LiFeZr2O6 (R3)

This crystal was derived from LiFeTi2O6 (R3; itself a constructed crystal) by replacing Ti by Zr.

Our DFT code relaxed the cell in HSE06, with our DFT code's soft PAW datasets, plane waves to 420 eV, Gaussian smearing of 0.02 eV, and energies, forces and stresses corrected to twice the k-points along each axis by r2SCAN's change. That geometry also served for PBEsol+SOC (VASP). A copy was also relaxed with r2SCAN (our DFT code).

Computing times, on virtual CPUs of a shared AMD EPYC server
Method | k-points | One run
HSE06 (our DFT code) | 4×4×4 | 80 s on 2 CPUs
r2SCAN (our DFT code) | 6×6×6 | 92 s on 1 CPU
PBEsol+SOC (VASP) | 6×6×6 | not given
r2SCAN+rVV10 (our DFT code) | 6×6×6 | 63 s on 1 CPU
Hartree-Fock (our DFT code) | 3×3×3 | 2.4 min on 1 CPU
PBEsol+DMFT (w2dynamics) | 8×8×8 | not given
One run is the wall time to compute the 10-atom cell from scratch, at fixed geometry with those k-points, plus any analysis of its bands, orbitals and charges, which differs between methods. Semilocal runs correct the energies, forces and stresses of HSE06 (our DFT code) and Hartree-Fock (our DFT code) for a coarse k-mesh, and a single run's time leaves them out. DMFT's k-points and times are for primitive cells, which can have fewer atoms, and one run covers its bands and all the iterations of its loop.

Bulk LiFeZr2O6 was computed with parallel spins. At its relaxed geometry under PBEsol, the lower of two antiparallel starts ends within 15 meV per magnetic atom, so the true order is left open.

The crystal is trigonal (R3). Its primitive cell in extended XYZ format, in Å:
10
Lattice="2.6675 1.5401 4.6497 -2.6675 1.5401 4.6497 0 -3.0802 4.6497" pbc="T T T"
Li 0 0 13.868
O -0.986 1.62 6.271
O 1.895 0.044 6.271
O -0.91 -1.663 6.271
O 0.658 -1.389 8.548
O -1.532 0.125 8.548
O 0.874 1.265 8.548
Zr 0 0 7.016
Zr 0 0 3.023
Fe 0 0 9.97

At 0 K, HSE06 finds no imaginary vibration at the zone centre.

Property | Method and value
Band gap (eV) | HSE06 gives 3.85, r2SCAN gives 1.96, PBEsol+SOC gives 0.79
Formation energy (eV/atom) | HSE06 gives −2.812, r2SCAN gives −2.881
Spin moment per atom (μB) | HSE06 gives 0.50, r2SCAN gives 0.50, PBEsol+SOC gives 0.50
Volume per atom (Å³) | HSE06 gives 11.46, r2SCAN gives 11.50

Hartree-Fock typically makes a semiconductor's gap 5.9 eV too wide. Hartree-Fock in our DFT code disagrees on the band gap, giving 14.53 eV. HLE17 in the program VASP has no result, as it failed a test of convergence. Dynamical mean-field theory (PBEsol+DMFT in w2dynamics; U = 7.2 eV and J = 0.82 eV on Fe d; a static U of 8 eV on O p) describes the paramagnet at 600 K. Such results depend on U and J, and a gap is typically 0.6 eV off. The paramagnet is an insulator, whose states are 40% Fe d just below the gap and 22% just above. It has a gap of about 3.9 eV and unscreened d moments of up to 4.7 μB.